Relaxed crystal structures

AlSiAs (R3m), relaxed in r2SCAN:
{"group": "R3m", "cell": {"a": 3.947, "c": 29.441}, "sites": [["Al", "3a", 0, 0, 0], ["Al", "3a", 0, 0, 0.4463], ["Si", "3a", 0, 0, 0.2236], ["Si", "3a", 0, 0, 0.9155], ["As", "3a", 0, 0, 0.1424], ["As", "3a", 0, 0, 0.3634]]}

AlGeAs (R3m), relaxed in r2SCAN:
{"group": "R3m", "cell": {"a": 4.009, "c": 29.765}, "sites": [["Al", "3a", 0, 0, 0], ["Al", "3a", 0, 0, 0.4442], ["Ge", "3a", 0, 0, 0.2214], ["Ge", "3a", 0, 0, 0.9157], ["As", "3a", 0, 0, 0.1386], ["As", "3a", 0, 0, 0.3618]]}

GaSiP (R3m), relaxed in r2SCAN:
{"group": "R3m", "cell": {"a": 3.842, "c": 28.471}, "sites": [["Ga", "3a", 0, 0, 0], ["Ga", "3a", 0, 0, 0.445], ["Si", "3a", 0, 0, 0.2204], ["Si", "3a", 0, 0, 0.9145], ["P", "3a", 0, 0, 0.1405], ["P", "3a", 0, 0, 0.3626]]}

AlGeP (R3m), relaxed in r2SCAN:
{"group": "R3m", "cell": {"a": 3.913, "c": 29.019}, "sites": [["Al", "3a", 0, 0, 0], ["Al", "3a", 0, 0, 0.4423], ["Ge", "3a", 0, 0, 0.2173], ["Ge", "3a", 0, 0, 0.9137], ["P", "3a", 0, 0, 0.1359], ["P", "3a", 0, 0, 0.3606]]}
